Relaxed structures from a DFT study of the solute In on the (110) surface of Mo (Im-3m); unreconstructed, with the step along [1-11], on the vicinal (5 4 -1) surface with terraces 11.5 Å wide, one In per 8.1 Å of step

They can include metastable forms, forms that only their symmetry keeps from distorting, and reference structures, such as a clean host or a free molecule. Many lattices were held, and may come from another functional.

A slab (1 In and 68 Mo atoms), relaxed in PBEsol with the first 33 atoms held:
69
Lattice="8.1268 0 0 0 11.7039 0 0 0 24.6" pbc="T T F"
Mo 0.903 7.524 5.491
Mo 3.612 7.524 5.491
Mo 6.321 7.524 5.491
Mo 1.806 10.032 5.973
Mo 4.515 10.032 5.973
Mo 7.224 10.032 5.973
Mo 0 0.836 6.456
Mo 2.709 0.836 6.456
Mo 5.418 0.836 6.456
Mo 0.903 3.344 6.939
Mo 3.612 3.344 6.939
Mo 6.321 3.344 6.939
Mo 1.806 5.852 7.421
Mo 4.515 5.852 7.421
Mo 7.224 5.852 7.421
Mo 0 8.36 7.904
Mo 2.709 8.36 7.904
Mo 5.418 8.36 7.904
Mo 0.903 10.868 8.387
Mo 3.612 10.868 8.387
Mo 6.321 10.868 8.387
Mo 1.806 1.672 8.869
Mo 4.515 1.672 8.869
Mo 7.224 1.672 8.869
Mo 0 4.18 9.352
Mo 2.709 4.18 9.352
Mo 5.418 4.18 9.352
Mo 0.903 6.688 9.835
Mo 3.612 6.688 9.835
Mo 6.321 6.688 9.835
Mo 1.806 9.196 10.317
Mo 4.515 9.196 10.317
Mo 7.224 9.196 10.317
Mo 0.002 0.003 10.789
Mo 2.709 0.009 10.79
Mo 5.417 0.001 10.785
Mo 0.89 2.526 11.258
Mo 3.593 2.52 11.259
Mo 6.309 2.514 11.263
Mo 4.484 5.046 11.783
Mo 7.192 5.043 11.784
Mo 1.773 5.053 11.779
Mo 2.668 7.547 12.273
Mo 5.371 7.54 12.257
Mo 8.083 7.541 12.268
Mo 0.898 10.042 12.724
Mo 3.602 10.04 12.714
Mo 6.33 10.046 12.747
Mo 1.791 0.833 13.217
Mo 4.516 0.841 13.192
Mo 7.221 0.837 13.201
Mo 5.394 3.341 13.678
Mo 2.69 3.374 13.678
Mo 8.109 3.363 13.68
Mo 0.899 5.886 14.212
Mo 3.601 5.898 14.212
Mo 6.321 5.86 14.204
Mo 7.192 8.311 14.544
Mo 1.796 8.422 14.595
Mo 4.507 8.382 14.566
Mo 5.335 10.85 15.038
Mo 2.774 10.954 15.051
Mo 6.363 1.606 15.507
Mo 3.657 1.677 15.517
Mo 0.993 1.753 15.502
In 8.12 10.778 15.683
Mo 1.797 4.146 15.935
Mo 4.528 4.081 15.895
Mo 7.244 4.088 15.904

A slab (1 In and 68 Mo atoms), relaxed in PBEsol with the first 33 atoms held:
69
Lattice="8.1268 0 0 0 11.7039 0 0 0 24.6" pbc="T T F"
Mo 0.903 7.524 5.491
Mo 3.612 7.524 5.491
Mo 6.321 7.524 5.491
Mo 1.806 10.032 5.973
Mo 4.515 10.032 5.973
Mo 7.224 10.032 5.973
Mo 0 0.836 6.456
Mo 2.709 0.836 6.456
Mo 5.418 0.836 6.456
Mo 0.903 3.344 6.939
Mo 3.612 3.344 6.939
Mo 6.321 3.344 6.939
Mo 1.806 5.852 7.421
Mo 4.515 5.852 7.421
Mo 7.224 5.852 7.421
Mo 0 8.36 7.904
Mo 2.709 8.36 7.904
Mo 5.418 8.36 7.904
Mo 0.903 10.868 8.387
Mo 3.612 10.868 8.387
Mo 6.321 10.868 8.387
Mo 1.806 1.672 8.869
Mo 4.515 1.672 8.869
Mo 7.224 1.672 8.869
Mo 0 4.18 9.352
Mo 2.709 4.18 9.352
Mo 5.418 4.18 9.352
Mo 0.903 6.688 9.835
Mo 3.612 6.688 9.835
Mo 6.321 6.688 9.835
Mo 1.806 9.196 10.317
Mo 4.515 9.196 10.317
Mo 7.224 9.196 10.317
Mo 0.001 0.01 10.792
Mo 2.711 0.009 10.782
Mo 5.425 0.01 10.786
Mo 0.885 2.533 11.259
Mo 3.595 2.526 11.262
Mo 6.301 2.533 11.26
Mo 1.763 5.049 11.786
Mo 4.466 5.042 11.781
Mo 7.193 5.052 11.798
Mo 2.667 7.531 12.283
Mo 5.376 7.535 12.265
Mo 8.092 7.537 12.267
Mo 6.321 10.026 12.716
Mo 0.91 10.056 12.719
Mo 3.622 10.05 12.702
Mo 1.814 0.845 13.2
Mo 4.524 0.836 13.193
Mo 7.23 0.854 13.203
Mo 2.667 3.361 13.692
Mo 5.382 3.352 13.681
Mo 8.093 3.369 13.703
Mo 3.608 5.87 14.233
Mo 6.188 5.867 14.198
Mo 4.54 8.412 14.589
Mo 7.213 8.411 14.564
Mo 1.912 8.557 14.575
In 0.797 6.054 14.734
Mo 5.412 10.876 15.034
Mo 8.11 10.91 15.041
Mo 2.711 10.91 15.076
Mo 0.964 1.624 15.542
Mo 3.662 1.633 15.516
Mo 6.37 1.666 15.526
Mo 7.17 4.045 15.925
Mo 1.908 3.884 16.019
Mo 4.522 4.029 15.957

A slab (1 In and 68 Mo atoms), relaxed in PBEsol with the first 33 atoms held:
69
Lattice="8.1268 0 0 0 11.7039 0 0 0 24.6" pbc="T T F"
Mo 0.903 7.524 5.491
Mo 3.612 7.524 5.491
Mo 6.321 7.524 5.491
Mo 1.806 10.032 5.973
Mo 4.515 10.032 5.973
Mo 7.224 10.032 5.973
Mo 0 0.836 6.456
Mo 2.709 0.836 6.456
Mo 5.418 0.836 6.456
Mo 0.903 3.344 6.939
Mo 3.612 3.344 6.939
Mo 6.321 3.344 6.939
Mo 1.806 5.852 7.421
Mo 4.515 5.852 7.421
Mo 7.224 5.852 7.421
Mo 0 8.36 7.904
Mo 2.709 8.36 7.904
Mo 5.418 8.36 7.904
Mo 0.903 10.868 8.387
Mo 3.612 10.868 8.387
Mo 6.321 10.868 8.387
Mo 1.806 1.672 8.869
Mo 4.515 1.672 8.869
Mo 7.224 1.672 8.869
Mo 0 4.18 9.352
Mo 2.709 4.18 9.352
Mo 5.418 4.18 9.352
Mo 0.903 6.688 9.835
Mo 3.612 6.688 9.835
Mo 6.321 6.688 9.835
Mo 1.806 9.196 10.317
Mo 4.515 9.196 10.317
Mo 7.224 9.196 10.317
Mo 2.704 0.007 10.798
Mo 5.407 0.011 10.794
Mo 8.125 0.002 10.791
Mo 0.88 2.521 11.262
Mo 3.58 2.531 11.277
Mo 6.3 2.528 11.266
Mo 1.768 5.047 11.787
Mo 7.188 5.046 11.774
Mo 4.478 5.052 11.782
Mo 2.675 7.538 12.271
Mo 5.373 7.539 12.272
Mo 8.096 7.542 12.265
Mo 0.891 10.033 12.728
Mo 3.601 10.039 12.73
Mo 6.312 10.033 12.734
Mo 1.794 0.836 13.217
Mo 4.507 0.836 13.208
Mo 7.215 0.83 13.202
Mo 2.699 3.34 13.667
Mo 5.397 3.353 13.67
Mo 8.126 3.361 13.705
Mo 3.59 5.841 14.238
Mo 0.863 5.899 14.185
Mo 6.313 5.89 14.192
Mo 1.809 8.377 14.573
Mo 4.529 8.382 14.568
Mo 7.229 8.377 14.585
Mo 2.708 10.891 15.029
Mo 5.409 10.897 15.058
Mo 8.123 10.885 15.058
Mo 0.862 1.605 15.502
Mo 3.609 1.721 15.523
Mo 6.327 1.653 15.496
Mo 4.639 4.117 15.889
Mo 7.199 4.083 15.884
In 1.87 4.236 16.374

A slab (1 In and 69 Mo atoms), relaxed in PBEsol with the first 33 atoms held:
70
Lattice="8.1268 0 0 0 11.7039 0 0 0 24.6" pbc="T T F"
Mo 0.903 7.524 5.491
Mo 3.612 7.524 5.491
Mo 6.321 7.524 5.491
Mo 1.806 10.032 5.973
Mo 4.515 10.032 5.973
Mo 7.224 10.032 5.973
Mo 0 0.836 6.456
Mo 2.709 0.836 6.456
Mo 5.418 0.836 6.456
Mo 0.903 3.344 6.939
Mo 3.612 3.344 6.939
Mo 6.321 3.344 6.939
Mo 1.806 5.852 7.421
Mo 4.515 5.852 7.421
Mo 7.224 5.852 7.421
Mo 0 8.36 7.904
Mo 2.709 8.36 7.904
Mo 5.418 8.36 7.904
Mo 0.903 10.868 8.387
Mo 3.612 10.868 8.387
Mo 6.321 10.868 8.387
Mo 1.806 1.672 8.869
Mo 4.515 1.672 8.869
Mo 7.224 1.672 8.869
Mo 0 4.18 9.352
Mo 2.709 4.18 9.352
Mo 5.418 4.18 9.352
Mo 0.903 6.688 9.835
Mo 3.612 6.688 9.835
Mo 6.321 6.688 9.835
Mo 1.806 9.196 10.317
Mo 4.515 9.196 10.317
Mo 7.224 9.196 10.317
Mo 2.706 0.004 10.798
Mo 5.413 0.005 10.798
Mo 8.121 0.004 10.799
Mo 0.883 2.527 11.266
Mo 3.587 2.528 11.267
Mo 6.298 2.528 11.27
Mo 1.766 5.045 11.784
Mo 4.483 5.044 11.78
Mo 7.194 5.053 11.795
Mo 2.672 7.55 12.264
Mo 5.387 7.551 12.263
Mo 8.095 7.554 12.272
Mo 0.883 10.049 12.725
Mo 3.598 10.039 12.739
Mo 6.301 10.03 12.742
Mo 1.802 0.836 13.217
Mo 4.51 0.842 13.214
Mo 7.218 0.835 13.215
Mo 2.676 3.349 13.694
Mo 5.399 3.349 13.684
Mo 8.094 3.35 13.695
Mo 3.648 5.85 14.14
Mo 0.904 5.884 14.249
Mo 6.342 5.88 14.211
Mo 1.811 8.405 14.605
Mo 4.516 8.363 14.626
Mo 7.224 8.37 14.586
Mo 8.116 10.897 15.049
Mo 2.712 10.891 15.063
Mo 5.401 10.894 15.051
Mo 0.908 1.657 15.521
Mo 3.629 1.694 15.518
Mo 6.324 1.694 15.522
Mo 1.786 4.096 15.945
Mo 7.207 4.118 15.933
Mo 4.505 4.175 15.943
In 2.744 6.699 16.678

A slab (1 In and 69 Mo atoms), relaxed in PBEsol with the first 33 atoms held:
70
Lattice="8.1268 0 0 0 11.7039 0 0 0 24.6" pbc="T T F"
Mo 0.903 7.524 5.491
Mo 3.612 7.524 5.491
Mo 6.321 7.524 5.491
Mo 1.806 10.032 5.973
Mo 4.515 10.032 5.973
Mo 7.224 10.032 5.973
Mo 0 0.836 6.456
Mo 2.709 0.836 6.456
Mo 5.418 0.836 6.456
Mo 0.903 3.344 6.939
Mo 3.612 3.344 6.939
Mo 6.321 3.344 6.939
Mo 1.806 5.852 7.421
Mo 4.515 5.852 7.421
Mo 7.224 5.852 7.421
Mo 0 8.36 7.904
Mo 2.709 8.36 7.904
Mo 5.418 8.36 7.904
Mo 0.903 10.868 8.387
Mo 3.612 10.868 8.387
Mo 6.321 10.868 8.387
Mo 1.806 1.672 8.869
Mo 4.515 1.672 8.869
Mo 7.224 1.672 8.869
Mo 0 4.18 9.352
Mo 2.709 4.18 9.352
Mo 5.418 4.18 9.352
Mo 0.903 6.688 9.835
Mo 3.612 6.688 9.835
Mo 6.321 6.688 9.835
Mo 1.806 9.196 10.317
Mo 4.515 9.196 10.317
Mo 7.224 9.196 10.317
Mo 0 0.004 10.797
Mo 2.709 0.006 10.798
Mo 5.416 0.004 10.795
Mo 0.883 2.525 11.264
Mo 3.59 2.529 11.26
Mo 6.298 2.527 11.261
Mo 1.767 5.05 11.791
Mo 4.479 5.053 11.791
Mo 7.186 5.05 11.787
Mo 2.677 7.547 12.271
Mo 8.088 7.541 12.265
Mo 5.389 7.55 12.276
Mo 0.894 10.038 12.727
Mo 3.606 10.041 12.727
Mo 6.302 10.04 12.725
Mo 4.504 0.835 13.216
Mo 7.217 0.837 13.21
Mo 1.804 0.854 13.209
Mo 2.675 3.361 13.692
Mo 5.382 3.354 13.692
Mo 8.09 3.357 13.696
Mo 0.9 5.875 14.215
Mo 3.615 5.881 14.216
Mo 6.324 5.879 14.227
Mo 1.839 8.355 14.569
Mo 4.537 8.385 14.582
Mo 7.246 8.381 14.608
Mo 2.696 10.899 15.092
Mo 5.393 10.892 15.067
Mo 8.081 10.924 15.053
Mo 0.936 1.679 15.524
Mo 3.631 1.676 15.525
Mo 6.337 1.672 15.514
Mo 1.801 4.115 15.916
Mo 4.523 4.109 15.919
Mo 7.215 4.107 15.927
In 0.941 9.272 17.064
